Relaxed structures from a DFT study of Ru on Al's site in InAl7N8 (Cm)

They can include metastable forms and reference structures, such as a clean host or a free molecule. Learned potentials proposed many of the starting structures, and made any amorphous part.

A periodic cell (Al27In4N32Ru, charge -1, atomic moments summing to 1.7 μB), relaxed in r2SCAN:
64
Lattice="-5.0701 6.3149 5.4776 5.0701 6.3149 -5.4776 -5.1002 6.3149 -5.4806" pbc="T T T"
Al -0.038 11.036 -8.187
N -0.741 9.47 -7.439
Al -2.633 9.472 -7.319
Ru -2.489 12.632 -7.296
Al -2.633 15.789 -7.319
N -0.387 12.63 -7.233
N -3.007 6.315 -5.479
N 1.908 6.316 -5.463
In 5.057 6.316 -5.477
N -3.179 9.473 -5.454
In 0.004 9.473 -5.488
N 2.108 9.504 -5.499
In -5.052 12.63 -5.5
N -3.179 15.787 -5.454
Al -0.044 6.315 -5.449
Al -5.128 9.478 -5.441
Al -5.128 15.783 -5.441
N -2.973 12.63 -5.255
Al 2.524 7.92 -4.551
N -0.706 7.784 -4.5
Al -2.571 7.891 -4.542
N -5.761 8.007 -4.461
N -5.75 10.947 -4.468
Al -2.531 11.022 -4.487
Al -2.531 14.239 -4.488
N -5.75 14.313 -4.468
N -5.761 17.254 -4.461
N -0.652 11.146 -4.443
N 1.792 4.557 -2.859
N 1.792 8.074 -2.86
Al -0.051 4.727 -2.759
Al -0.051 7.904 -2.759
N -3.176 4.716 -2.731
Al -5.109 7.909 -2.71
N -3.176 7.915 -2.731
Al -5.107 11.032 -2.724
N -3.196 11.018 -2.687
Al -0.009 11.065 -2.706
Al -5.107 14.228 -2.725
N -3.196 14.242 -2.688
N -0.708 6.316 -1.976
N -5.811 9.476 -1.961
N -0.728 12.63 -1.957
N -0.601 3.149 -1.806
Al -2.507 3.17 -1.83
Al -2.619 6.316 -1.822
Al -2.507 9.461 -1.83
N -0.601 9.482 -1.806
Al -7.589 12.63 -1.823
N -5.669 12.63 -1.822
Al -2.617 12.63 -1.834
N -3.125 6.316 0.048
N -2.962 9.442 -0.02
In -5.066 9.473 -0.01
Al -5.078 6.315 0.084
Al -2.546 11.027 0.928
Al -7.641 11.055 0.935
Al -2.526 4.741 0.964
N -5.721 7.8 1.035
Al -2.526 7.891 0.964
N -5.776 11.162 0.978
N -3.169 4.78 2.773
Al -5.079 7.88 2.772
N -3.169 7.851 2.773

A periodic cell (Al27In4N32Ru, charge -1, atomic moments summing to 3.5 μB), relaxed in r2SCAN:
64
Lattice="-5.0701 6.3149 5.4776 5.0701 6.3149 -5.4776 -5.1002 6.3149 -5.4806" pbc="T T T"
Al -0.013 11.027 -8.192
N -0.745 9.474 -7.439
Ru -2.453 12.631 -7.392
Al -2.639 9.46 -7.316
Al -2.639 15.801 -7.316
N -0.297 12.63 -7.244
N -3.004 6.316 -5.476
N 1.912 6.316 -5.454
In 5.059 6.315 -5.474
N -3.178 9.476 -5.455
In 0.004 9.479 -5.485
N 2.108 9.503 -5.492
N -3.178 15.785 -5.455
Al -0.039 6.316 -5.446
Al -5.127 9.477 -5.441
Al -5.127 15.784 -5.441
N -3.001 12.63 -5.278
N -0.699 7.786 -4.5
Al -2.563 7.895 -4.543
Al 2.526 7.919 -4.536
N -5.758 8.009 -4.458
N -5.747 10.946 -4.467
Al -2.546 11.036 -4.49
Al -2.547 14.224 -4.49
N -5.747 14.315 -4.467
N -5.757 17.251 -4.458
N -0.661 11.152 -4.446
N 1.773 4.552 -2.845
N 1.773 8.079 -2.845
N -3.163 4.7 -2.737
Al -0.071 4.729 -2.748
Al -5.084 7.919 -2.714
N -3.163 7.931 -2.737
Al -0.071 7.902 -2.748
Al -5.106 11.033 -2.724
N -3.197 11.022 -2.684
Al -0.015 11.067 -2.708
Al -5.106 14.227 -2.724
N -3.197 14.239 -2.684
N -0.744 6.315 -1.98
N -5.815 9.472 -1.961
N -0.729 12.63 -1.954
N -0.604 3.142 -1.801
Al -2.506 3.162 -1.826
Al -2.653 6.316 -1.823
Al -2.506 9.469 -1.826
N -0.605 9.489 -1.801
Al -7.589 12.631 -1.821
N -5.669 12.63 -1.82
Al -2.618 12.63 -1.827
In 0.031 6.315 -0.036
N -2.963 9.443 -0.014
In -5.066 9.467 -0.007
Al -5.063 6.315 0.086
N -3.12 6.316 0.061
Al -2.544 11.027 0.941
Al -7.633 11.051 0.935
Al -2.522 4.74 0.967
N -5.731 7.793 1.032
Al -2.521 7.891 0.967
N -5.769 11.16 0.977
N -3.173 4.782 2.773
N -3.173 7.85 2.773
Al -5.085 7.879 2.77

A periodic cell (Al27In4N32Ru, charge +1), relaxed in r2SCAN:
64
Lattice="-5.0701 6.3149 5.4776 5.0701 6.3149 -5.4776 -5.1002 6.3149 -5.4806" pbc="T T T"
Al -0.019 11.01 -8.216
N -0.739 9.474 -7.437
Al -2.615 9.426 -7.289
Ru -2.543 12.63 -7.336
N -0.523 12.631 -7.278
Al -2.614 15.836 -7.29
N -2.98 6.315 -5.478
N 1.915 6.316 -5.452
N -3.171 9.469 -5.451
In -0.002 9.476 -5.485
N 2.103 9.484 -5.479
N -3.171 15.79 -5.453
Al -0.043 6.315 -5.445
Al -5.125 9.474 -5.443
N -2.991 12.631 -5.412
Al -5.124 15.788 -5.442
Al 2.548 7.906 -4.576
N -0.676 7.787 -4.475
Al -2.552 7.885 -4.53
N -5.756 8 -4.47
N -5.756 10.937 -4.465
Al -2.536 11.01 -4.496
N -0.669 11.156 -4.459
N -5.755 14.324 -4.464
Al -2.536 14.25 -4.496
N -5.756 17.261 -4.469
N 1.861 4.688 -2.755
N 1.862 7.943 -2.755
N -3.182 4.721 -2.718
Al -0.077 4.739 -2.728
Al -5.088 7.936 -2.739
N -3.181 7.912 -2.717
Al -0.076 7.893 -2.729
Al -5.107 11.037 -2.723
N -3.194 11.032 -2.709
Al -0.023 11.071 -2.715
Al -5.108 14.224 -2.721
N -3.194 14.227 -2.709
N -0.711 6.316 -1.958
N -5.808 9.472 -1.96
N -0.725 12.631 -1.96
Al -2.509 3.16 -1.827
N -0.59 3.153 -1.812
Al -2.61 6.316 -1.823
Al -2.507 9.472 -1.825
N -0.588 9.477 -1.811
Al -7.586 12.63 -1.828
N -5.668 12.63 -1.819
Al -2.61 12.63 -1.832
N -3.149 6.316 0.031
In -0.02 6.315 0.01
In -5.071 9.471 -0.007
N -2.966 9.462 0
In -10.153 12.63 -0.016
Al -5.085 6.315 0.082
Al -2.522 11.041 0.903
Al -7.623 11.059 0.947
Al -2.533 4.736 0.956
N -5.739 7.79 1.018
Al -2.532 7.895 0.957
N -5.746 11.159 1.003
N -3.179 4.763 2.76
Al -5.092 7.875 2.762
N -3.178 7.869 2.761

A periodic cell (Al27In4N32Ru, charge +3, atomic moments summing to 1.7 μB), relaxed in r2SCAN:
64
Lattice="-5.0701 6.3149 5.4776 5.0701 6.3149 -5.4776 -5.1002 6.3149 -5.4806" pbc="T T T"
Al -0.009 10.957 -8.249
N -0.738 9.466 -7.434
Al -2.595 9.385 -7.257
Ru -2.551 12.631 -7.321
N -0.635 12.63 -7.296
N -2.965 6.315 -5.479
Al -0.045 6.315 -5.452
N 1.912 6.316 -5.456
Al -5.124 9.473 -5.45
In 0.004 9.473 -5.483
N 2.107 9.476 -5.469
N -2.982 12.631 -5.508
Al -5.124 15.788 -5.45
N -3.174 9.463 -5.448
N -3.174 15.797 -5.449
Al 2.568 7.888 -4.621
N -0.663 7.787 -4.469
Al -2.547 7.876 -4.526
N -5.755 7.997 -4.48
N -5.745 10.933 -4.463
Al -2.532 10.965 -4.482
N -0.683 11.158 -4.467
N -5.746 14.328 -4.463
Al -2.532 14.296 -4.481
N -5.755 17.264 -4.48
Al -5.079 7.989 -2.771
N -3.193 4.725 -2.71
Al -0.12 4.742 -2.722
N 1.903 4.759 -2.7
N -3.193 7.907 -2.71
Al -0.12 7.888 -2.722
N 1.902 7.873 -2.7
Al -5.102 11.047 -2.717
N -3.19 11.035 -2.718
Al -0.025 11.073 -2.716
Al -5.103 14.214 -2.717
N -3.19 14.226 -2.718
N -0.717 6.315 -1.951
N -5.808 9.48 -1.956
N -0.722 12.631 -1.961
Al -2.51 3.157 -1.821
N -0.582 3.161 -1.816
Al -2.618 6.316 -1.821
Al -2.51 9.475 -1.821
N -0.581 9.47 -1.816
Al -7.665 9.561 -1.78
Al -7.581 12.63 -1.831
N -5.668 12.63 -1.821
Al -2.603 12.63 -1.838
N -3.156 6.316 0.03
In -0.089 6.315 0.02
In -5.066 9.472 -0.005
N -2.963 9.47 0.009
In -10.134 12.631 -0.027
Al -5.069 6.316 0.125
Al -2.502 11.058 0.857
Al -2.534 4.728 0.961
N -5.753 7.788 1.01
Al -2.534 7.904 0.962
Al -7.617 11.07 0.952
N -5.733 11.159 1.009
N -3.181 4.754 2.757
Al -5.095 7.873 2.762
N -3.181 7.877 2.758

A periodic cell (Al27In4N32Ru, charge -3, atomic moments summing to 1.8 μB), relaxed in r2SCAN:
64
Lattice="-5.0701 6.3149 5.4776 5.0701 6.3149 -5.4776 -5.1002 6.3149 -5.4806" pbc="T T T"
Al -0.048 11.019 -8.197
N -0.727 9.451 -7.423
Ru -3.037 12.63 -7.378
Al -2.614 9.445 -7.314
N -0.133 12.63 -7.266
Al -2.614 15.815 -7.313
In -5.087 6.316 -5.472
N -2.983 6.316 -5.462
N 1.937 6.316 -5.468
N -3.155 9.471 -5.456
In 0.034 9.458 -5.464
N 2.134 9.526 -5.51
N -3.155 15.79 -5.456
Al -0.016 6.315 -5.43
Al -5.107 9.503 -5.449
Al -0.063 12.63 -5.401
Al -5.107 15.758 -5.449
N -2.934 12.63 -5.191
Al 2.551 7.934 -4.557
N -0.672 7.773 -4.479
Al -2.535 7.897 -4.519
N -5.745 8.02 -4.482
N -5.728 10.97 -4.469
Al -2.53 11.03 -4.48
Al -2.53 14.23 -4.48
N -5.728 14.291 -4.469
N -5.745 17.242 -4.482
N -0.646 11.125 -4.431
N 1.808 4.427 -2.921
N 1.808 8.204 -2.921
N -3.221 4.629 -2.779
N -3.221 8.003 -2.779
Al -0.015 4.862 -2.683
Al -0.015 7.769 -2.683
Al -5.118 7.926 -2.719
Al -5.08 11.042 -2.732
N -3.173 11.021 -2.666
Al 0.012 11.044 -2.702
Al -5.08 14.218 -2.732
N -3.173 14.24 -2.667
N -1.084 6.315 -2.011
N -0.699 12.63 -1.958
N -5.797 9.495 -1.945
Al -2.479 3.186 -1.84
N -0.579 3.163 -1.799
Al -2.942 6.315 -1.825
Al -2.479 9.445 -1.84
N -0.579 9.468 -1.799
Al -7.566 12.63 -1.806
N -5.647 12.63 -1.808
Al -2.591 12.63 -1.836
In 0.04 6.315 -0.175
N -2.937 9.42 -0.032
In -5.036 9.488 0.014
N -3.177 6.316 0.127
Al -2.519 11.012 0.921
Al -2.508 4.763 0.968
N -5.716 7.821 1.047
Al -2.508 7.869 0.968
Al -7.605 11.049 0.958
N -5.742 11.173 0.999
N -3.149 4.797 2.791
N -3.149 7.834 2.791
Al -5.058 7.902 2.776

A periodic cell (Al27In4N32Ru, charge -2, atomic moments summing to 2.5 μB), relaxed in r2SCAN:
64
Lattice="-5.0701 6.3149 5.4776 5.0701 6.3149 -5.4776 -5.1002 6.3149 -5.4806" pbc="T T T"
Al -0.042 11.037 -8.188
N -0.743 9.462 -7.438
Ru -2.274 12.63 -7.429
Al -2.642 9.489 -7.317
Al -2.642 15.772 -7.317
N -0.11 12.63 -7.219
N -3.01 6.316 -5.473
Al -0.043 6.315 -5.45
N 1.904 6.316 -5.462
In 5.052 6.316 -5.465
N -3.18 9.482 -5.457
In 0.006 9.479 -5.486
N 2.109 9.495 -5.485
N -3.18 15.779 -5.457
Al -5.127 9.482 -5.446
Al -5.127 15.779 -5.446
N -3.015 12.631 -5.298
N -0.709 7.785 -4.51
Al -2.57 7.903 -4.543
Al 2.521 7.898 -4.499
N -5.754 8.019 -4.47
N -5.745 10.947 -4.468
Al -2.551 11.053 -4.508
Al -2.551 14.208 -4.508
N -5.744 14.314 -4.468
N -5.755 17.242 -4.47
N -0.662 11.152 -4.44
N 1.74 4.545 -2.841
N -3.169 4.672 -2.751
N -3.169 7.959 -2.75
N 1.741 8.086 -2.84
Al -0.085 4.742 -2.75
Al -5.112 7.909 -2.71
Al -0.085 7.889 -2.75
Al -5.104 11.036 -2.727
N -3.196 11.028 -2.688
Al -0.014 11.062 -2.703
Al -5.104 14.225 -2.727
N -3.196 14.232 -2.687
N -0.795 6.315 -1.986
N -5.813 9.484 -1.96
N -0.727 12.63 -1.952
N -0.612 3.141 -1.802
Al -2.512 3.157 -1.826
Al -2.742 6.315 -1.824
Al -2.511 9.474 -1.825
N -0.612 9.49 -1.802
Al -7.593 12.63 -1.818
N -5.673 12.63 -1.823
Al -2.619 12.63 -1.828
In 0.034 6.315 -0.065
In -5.064 9.467 -0.008
N -2.961 9.451 -0.007
Al -5.051 6.315 0.1
N -3.102 6.316 0.096
Al -7.64 11.043 0.934
Al -2.515 4.734 0.976
N -5.732 7.794 1.038
Al -2.515 7.897 0.976
Al -2.549 11.049 0.979
N -5.779 11.161 0.967
N -3.174 4.778 2.782
Al -5.084 7.883 2.774
N -3.173 7.853 2.782

A periodic cell (Al27In4N32Ru, atomic moments summing to 0.8 μB), relaxed in r2SCAN:
64
Lattice="-5.0701 6.3149 5.4776 5.0701 6.3149 -5.4776 -5.1002 6.3149 -5.4806" pbc="T T T"
Al -0.03 11.029 -8.2
N -0.747 9.479 -7.441
Al -2.632 9.46 -7.31
Ru -2.519 12.63 -7.318
Al -2.633 15.801 -7.31
N -0.461 12.63 -7.231
N -2.999 6.316 -5.481
Al -0.046 6.315 -5.451
N 1.908 6.316 -5.469
N -3.175 9.481 -5.455
In 0.001 9.472 -5.49
N 2.108 9.492 -5.486
In -5.059 12.63 -5.487
N -3.175 15.78 -5.455
Al -5.126 9.479 -5.442
Al -5.126 15.782 -5.442
N -2.949 12.63 -5.309
Al 2.535 7.902 -4.567
N -0.698 7.785 -4.493
Al -2.566 7.891 -4.54
N -5.758 8.004 -4.465
N -5.749 10.946 -4.469
Al -2.526 11.018 -4.478
Al -2.526 14.243 -4.478
N -5.749 14.314 -4.469
N -5.758 17.257 -4.465
N -0.652 11.145 -4.444
Al -0.068 4.744 -2.75
N 1.82 4.659 -2.823
Al -0.068 7.887 -2.75
N 1.82 7.972 -2.823
N -3.182 4.72 -2.724
Al -5.1 7.917 -2.722
N -3.182 7.911 -2.724
Al -5.11 11.032 -2.724
N -3.196 11.02 -2.692
Al -0.014 11.065 -2.707
Al -5.11 14.229 -2.724
N -3.196 14.241 -2.692
N -0.717 6.315 -1.96
N -5.818 9.467 -1.963
N -0.726 12.63 -1.96
Al -2.506 3.168 -1.826
N -0.59 3.158 -1.811
Al -2.617 6.316 -1.818
Al -2.506 9.463 -1.826
N -0.59 9.473 -1.811
Al -7.587 12.63 -1.825
N -5.67 12.63 -1.823
Al -2.615 12.63 -1.835
N -3.137 6.316 0.044
In -5.069 9.473 -0.012
N -2.962 9.454 -0.008
In -0.002 12.63 -0.008
Al -5.078 6.316 0.095
Al -2.535 11.044 0.911
Al -7.636 11.055 0.937
Al -2.525 4.74 0.958
N -5.722 7.801 1.033
Al -2.525 7.892 0.959
N -5.768 11.161 0.985
N -3.173 4.765 2.765
Al -5.084 7.881 2.77
N -3.173 7.866 2.765

A periodic cell (Al27In4N32Ru, atomic moments summing to 2.6 μB), relaxed in r2SCAN:
64
Lattice="-5.0701 6.3149 5.4776 5.0701 6.3149 -5.4776 -5.1002 6.3149 -5.4806" pbc="T T T"
Al -0.032 11.015 -8.198
N -0.745 9.47 -7.439
Al -2.633 9.457 -7.317
Ru -2.525 12.631 -7.261
Al -2.633 15.804 -7.317
N -0.481 12.63 -7.236
N -2.999 6.315 -5.481
N 1.911 6.316 -5.461
N -3.177 9.475 -5.457
In 0.004 9.47 -5.489
N 2.109 9.501 -5.494
In -5.076 12.63 -5.49
N -3.177 15.785 -5.457
Al -0.044 6.315 -5.448
Al -5.127 9.476 -5.443
Al -5.127 15.785 -5.443
N -2.954 12.63 -5.286
Al 2.532 7.916 -4.564
N -0.699 7.785 -4.492
Al -2.567 7.888 -4.543
N -5.759 8.005 -4.463
N -5.745 10.948 -4.469
Al -2.529 11.004 -4.477
N -5.745 14.312 -4.469
Al -2.529 14.257 -4.477
N -5.759 17.256 -4.463
N -0.655 11.146 -4.448
N 1.817 4.605 -2.839
Al -0.054 4.726 -2.756
Al -0.054 7.905 -2.755
N 1.817 8.027 -2.84
N -3.184 4.725 -2.726
Al -5.102 7.931 -2.721
N -3.184 7.906 -2.726
Al -5.107 11.035 -2.721
N -3.195 11.019 -2.691
Al -0.012 11.067 -2.708
Al -5.107 14.225 -2.721
N -3.195 14.242 -2.691
N -0.698 6.315 -1.973
N -5.815 9.475 -1.961
N -0.727 12.63 -1.96
Al -2.507 3.17 -1.827
N -0.595 3.153 -1.81
Al -2.603 6.315 -1.825
Al -2.507 9.461 -1.827
N -0.595 9.478 -1.81
Al -7.587 12.631 -1.826
N -5.667 12.63 -1.821
Al -2.614 12.63 -1.832
N -3.134 6.316 0.034
N -2.961 9.445 -0.016
In -5.067 9.476 -0.011
In -0.004 12.63 -0.006
Al -5.072 6.315 0.099
Al -2.539 11.03 0.914
Al -7.637 11.058 0.934
Al -2.527 4.739 0.96
N -5.726 7.8 1.03
Al -2.527 7.892 0.96
N -5.769 11.161 0.985
N -3.171 4.776 2.765
Al -5.082 7.878 2.77
N -3.172 7.856 2.765

A periodic cell (Al27In4N32Ru, charge +2, atomic moments summing to 0.9 μB), relaxed in r2SCAN:
64
Lattice="-5.0701 6.3149 5.4776 5.0701 6.3149 -5.4776 -5.1002 6.3149 -5.4806" pbc="T T T"
Al -0.017 10.985 -8.223
N -0.743 9.469 -7.435
Al -2.61 9.412 -7.276
Ru -2.552 12.631 -7.306
N -0.584 12.631 -7.278
N -2.974 6.317 -5.478
N 1.915 6.316 -5.455
N -3.174 9.468 -5.452
In -0.001 9.469 -5.482
N 2.104 9.481 -5.468
N -2.965 12.631 -5.45
N -3.174 15.795 -5.451
Al -0.043 6.316 -5.444
Al -5.125 9.47 -5.443
Al -5.125 15.792 -5.444
Al 2.559 7.895 -4.593
N -0.673 7.786 -4.467
Al -2.553 7.882 -4.527
N -5.754 7.998 -4.468
N -5.747 10.937 -4.463
Al -2.535 10.983 -4.486
N -0.677 11.155 -4.461
N -5.747 14.325 -4.463
Al -2.535 14.279 -4.485
N -5.754 17.264 -4.468
N -3.189 4.724 -2.71
Al -0.097 4.741 -2.721
N 1.872 4.738 -2.739
N -3.19 7.908 -2.71
Al -0.098 7.891 -2.721
N 1.871 7.895 -2.738
Al -5.088 7.962 -2.745
Al -5.106 11.043 -2.716
N -3.193 11.033 -2.711
Al -0.027 11.071 -2.712
Al -5.107 14.218 -2.716
N -3.193 14.23 -2.711
N -5.814 9.478 -1.956
N -0.724 12.631 -1.958
N -0.716 6.316 -1.95
Al -2.51 3.159 -1.818
N -0.588 3.158 -1.81
Al -2.615 6.316 -1.819
Al -7.68 9.535 -1.798
Al -2.511 9.473 -1.819
N -0.589 9.475 -1.81
Al -7.583 12.631 -1.828
N -5.668 12.63 -1.817
Al -2.608 12.631 -1.834
N -3.156 6.316 0.034
In -0.051 6.315 0.017
In -5.07 9.477 -0.005
N -2.965 9.467 0.009
In -10.146 12.631 -0.019
Al -5.077 6.316 0.109
Al -2.511 11.052 0.884
Al -2.533 4.732 0.961
N -5.747 7.792 1.018
Al -2.533 7.9 0.961
Al -7.623 11.067 0.95
N -5.743 11.161 1.011
N -3.182 4.757 2.76
Al -5.097 7.876 2.766
N -3.182 7.876 2.76

A periodic cell (Al27In4N32Ru, charge -1, atomic moments summing to 1.7 μB), relaxed in r2SCAN:
64
Lattice="-5.0701 6.3149 5.4776 5.0701 6.3149 -5.4776 -5.1002 6.3149 -5.4806" pbc="T T T"
Al -0.032 11.042 -8.196
N -0.734 9.474 -7.443
Al -2.631 9.504 -7.33
Al -2.529 12.633 -7.296
N -0.617 12.62 -7.285
Al -2.644 15.797 -7.299
N -3.266 9.714 -5.589
N 1.919 6.326 -5.461
In -0.06 9.42 -5.461
N 2.087 9.456 -5.479
In -5.08 12.621 -5.468
N -2.978 12.674 -5.467
Al -0.035 12.617 -5.439
Al -5.117 15.794 -5.432
N -3.176 15.762 -5.444
Ru -2.72 7.872 -4.462
Al 2.558 7.891 -4.529
N -5.697 8.012 -4.461
N -5.788 10.945 -4.463
Al -2.556 11.078 -4.536
N -0.677 11.15 -4.469
Al -2.538 14.218 -4.52
N -5.757 14.321 -4.468
N -5.74 17.278 -4.466
N -0.626 7.708 -4.447
N -3.188 4.726 -2.712
Al -0.012 4.752 -2.723
N 1.898 4.788 -2.739
Al -5.113 7.919 -2.672
Al -0.025 7.862 -2.706
N 1.904 7.88 -2.718
Al -5.103 11.025 -2.736
N -3.186 11.044 -2.712
Al -0.022 11.068 -2.728
Al -5.099 14.23 -2.729
N -3.187 14.234 -2.719
N -3.259 7.952 -2.398
N -5.834 9.49 -1.951
N -0.72 12.632 -1.958
N -0.717 6.301 -1.937
Al -7.565 12.606 -1.907
N -5.646 12.626 -1.856
Al -2.521 3.161 -1.828
N -0.61 3.154 -1.833
Al -2.605 6.317 -1.794
Al -2.487 9.507 -1.778
N -0.569 9.478 -1.804
Al -2.61 12.64 -1.827
N -7.997 12.422 -0.154
Al -0.027 3.198 0.01
In -5.041 9.453 -0.02
In -10.075 12.627 -0.02
Al -5.128 12.589 0.016
N -3.161 6.298 0.061
N -2.941 9.51 0.057
Al -2.557 4.715 0.944
N -5.73 7.778 1.009
Al -2.534 7.9 0.951
Al -7.589 11.016 0.955
N -5.717 11.118 1.015
Al -2.519 11.088 0.96
N -3.191 4.731 2.727
Al -5.091 7.878 2.754
N -3.174 7.883 2.757

A periodic cell (Al27In4N32Ru, charge -1, atomic moments summing to 3.5 μB), relaxed in r2SCAN:
64
Lattice="-5.0701 6.3149 5.4776 5.0701 6.3149 -5.4776 -5.1002 6.3149 -5.4806" pbc="T T T"
Al -0.033 11.038 -8.198
N -0.744 9.474 -7.449
Al -2.639 9.504 -7.328
Al -2.522 12.632 -7.293
N -0.613 12.614 -7.285
Al -2.634 15.792 -7.293
N -3.276 9.704 -5.577
In -5.051 6.346 -5.475
N 1.941 6.305 -5.47
In -0.044 9.455 -5.48
N 2.093 9.471 -5.488
In -5.086 12.625 -5.476
N -2.981 12.665 -5.465
Al -0.035 12.623 -5.438
Al -5.117 15.793 -5.434
N -3.176 15.751 -5.441
N -0.469 7.733 -4.46
Ru -2.657 7.871 -4.506
Al 2.507 7.894 -4.525
N -5.778 8.027 -4.456
N -5.783 10.955 -4.458
Al -2.559 11.077 -4.533
N -0.68 11.159 -4.463
Al -2.542 14.21 -4.519
N -5.757 14.32 -4.466
N -5.735 17.275 -4.467
N -3.189 4.725 -2.714
Al -0.018 4.759 -2.729
N 1.893 4.788 -2.739
Al -5.129 7.918 -2.692
Al 0.004 7.864 -2.703
N 1.918 7.877 -2.693
Al -5.102 11.029 -2.73
N -3.185 11.039 -2.712
Al -0.02 11.064 -2.722
Al -5.103 14.226 -2.725
N -3.189 14.229 -2.716
N -3.276 7.945 -2.43
N -0.712 12.63 -1.955
N -0.726 6.31 -1.945
N -5.826 9.494 -1.945
Al -7.577 12.599 -1.895
Al -2.517 3.16 -1.829
N -0.607 3.157 -1.838
Al -2.616 6.319 -1.792
Al -2.494 9.495 -1.781
N -0.574 9.472 -1.806
N -5.656 12.627 -1.841
Al -2.599 12.633 -1.83
N -8.043 12.409 -0.142
Al -0.049 3.189 0.021
In -5.046 9.457 -0.014
Al -5.082 12.592 0.017
N -3.161 6.301 0.063
N -2.944 9.501 0.055
Al -2.552 4.716 0.945
N -5.733 7.78 1.011
Al -2.534 7.898 0.956
Al -7.605 11.003 0.952
N -5.73 11.132 1.008
Al -2.512 11.078 0.959
N -3.188 4.724 2.729
Al -5.09 7.877 2.756
N -3.175 7.879 2.763

A periodic cell (Al27In4N32Ru, charge +1), relaxed in r2SCAN:
64
Lattice="-5.0701 6.3149 5.4776 5.0701 6.3149 -5.4776 -5.1002 6.3149 -5.4806" pbc="T T T"
Al -0.04 11.039 -8.196
Al -2.609 9.489 -7.36
N -0.732 9.471 -7.434
Al -2.531 12.633 -7.3
N -0.612 12.626 -7.288
Al -2.637 15.796 -7.298
In -0.001 9.468 -5.482
N 2.114 9.471 -5.464
N -3.219 9.568 -5.495
In -5.093 12.637 -5.476
N -2.987 12.649 -5.472
N 1.908 6.324 -5.448
Al -0.041 12.633 -5.439
Al -5.125 15.786 -5.429
N -3.176 15.791 -5.446
N -0.68 7.762 -4.466
Ru -2.688 7.946 -4.516
Al 2.549 7.891 -4.522
N -5.708 7.999 -4.469
N -5.773 10.952 -4.464
Al -2.528 11.113 -4.503
N -0.662 11.157 -4.465
Al -2.549 14.216 -4.518
N -5.761 14.321 -4.461
N -5.766 17.256 -4.458
N -3.194 4.724 -2.708
Al -0.02 4.755 -2.722
N 1.891 4.766 -2.713
Al -5.157 7.907 -2.692
Al -0.024 7.879 -2.698
N 1.894 7.882 -2.719
Al -5.107 11.029 -2.729
N -3.187 11.033 -2.713
Al -0.02 11.075 -2.72
Al -5.101 14.226 -2.725
N -3.192 14.233 -2.714
N -3.221 7.921 -2.611
N -0.72 6.314 -1.952
N -5.821 9.479 -1.957
N -0.733 12.635 -1.966
Al -7.566 12.628 -1.876
Al -2.516 3.155 -1.827
N -0.599 3.162 -1.824
Al -2.593 6.28 -1.787
Al -2.479 9.518 -1.783
N -0.577 9.481 -1.808
N -5.661 12.626 -1.828
Al -2.622 12.641 -1.825
Al -0.096 3.185 0.016
N -3.163 6.318 0.038
In -5.075 9.462 -0.008
N -2.968 9.48 0.023
N -8.042 12.568 -0.03
Al -5.116 12.599 0.018
In -0.005 12.601 -0.022
Al -2.547 4.741 0.963
N -5.744 7.782 1.014
Al -2.535 7.898 0.955
Al -7.596 11.012 0.981
N -5.732 11.147 1.014
Al -2.545 11.062 0.96
N -3.182 4.757 2.769
Al -5.097 7.881 2.754
N -3.176 7.881 2.77

A periodic cell (Al27In4N32Ru, charge +3, atomic moments summing to 1.7 μB), relaxed in r2SCAN:
64
Lattice="-5.0701 6.3149 5.4776 5.0701 6.3149 -5.4776 -5.1002 6.3149 -5.4806" pbc="T T T"
Al -0.035 11.035 -8.198
Al -2.594 9.472 -7.398
N -0.728 9.464 -7.432
Al -2.523 12.623 -7.301
N -0.594 12.627 -7.293
Al -2.624 15.796 -7.3
N -2.982 6.323 -5.461
N -3.165 9.476 -5.453
In 0.038 9.52 -5.517
N 2.125 9.464 -5.461
In -5.087 12.634 -5.477
N -2.98 12.63 -5.478
N -3.172 15.797 -5.453
N 1.908 6.322 -5.446
Al -0.035 12.642 -5.44
Al -5.118 15.779 -5.428
N -0.749 7.784 -4.464
Ru -2.631 7.912 -4.519
Al 2.54 7.888 -4.515
N -5.725 7.99 -4.471
N -5.757 10.947 -4.467
Al -2.512 11.135 -4.475
N -0.654 11.153 -4.461
Al -2.545 14.212 -4.524
N -5.757 14.316 -4.466
N -5.759 17.246 -4.457
N -3.191 4.71 -2.705
Al -0.012 4.757 -2.72
N 1.896 4.755 -2.709
Al -5.198 7.903 -2.703
N -3.183 7.905 -2.708
N 1.89 7.879 -2.719
Al -5.104 11.027 -2.728
N -3.188 11.039 -2.711
Al -0.003 11.075 -2.719
Al -5.093 14.224 -2.735
N -3.188 14.227 -2.721
Al -0.003 7.888 -2.642
N -0.72 6.319 -1.961
N -5.804 9.474 -1.96
N -0.721 12.631 -1.971
Al -7.56 12.638 -1.914
Al -2.506 3.137 -1.833
N -0.582 3.162 -1.819
Al -2.578 6.232 -1.772
N -0.578 9.485 -1.81
Al -2.466 9.562 -1.774
N -5.669 12.631 -1.818
Al -2.617 12.65 -1.832
Al -0.143 3.169 0.021
N -3.157 6.313 0.03
In -5.083 9.462 -0.003
N -2.973 9.473 0.011
Al -5.081 12.568 -0.012
In -0.082 12.595 -0.024
Al -2.529 7.892 0.942
Al -2.535 4.741 0.968
N -5.743 7.784 1.013
Al -7.6 10.976 1.004
Al -2.545 11.048 0.962
N -5.745 11.171 1.012
Al -5.091 7.88 2.748
N -3.168 4.761 2.778
N -3.175 7.877 2.761
